Relaxed surfaces of Sc2SeSb (R-3m)

Miller indices refer to the conventional cell with roughly a = 4.0 Å, c = 19.6 Å. A slab's termination, or an adsorbate's site, needn't be the most stable one. Unless it was free, the lattice is the bulk crystal's, which may come from another functional.

A (10-14) slab (5 Sb, 10 Sc and 5 Se atoms), relaxed in r2SCAN:
20
Lattice="4.0011 0 0 0 8.0489 0 0 0 26.3501" pbc="T T F"
Sb 2.001 2.002 7.209
Se 2.001 6.058 7.442
Sc 0 4.065 7.644
Sc 0 8.02 7.723
Sc 2.001 1.932 10.243
Sc 2.001 6.135 10.244
Se 0 0.015 10.36
Sb 0 4.027 10.408
Sc 0 0.054 13.084
Se 2.001 1.989 13.175
Sb 2.001 6.013 13.175
Sc 0 3.924 13.266
Sb 0 8 15.942
Se 0 3.963 15.99
Sc 2.001 2.046 16.107
Sc 2.001 5.892 16.106
Sc 0 4.007 18.627
Sc 0 7.962 18.706
Se 2.001 5.969 18.909
Sb 2.001 1.976 19.141
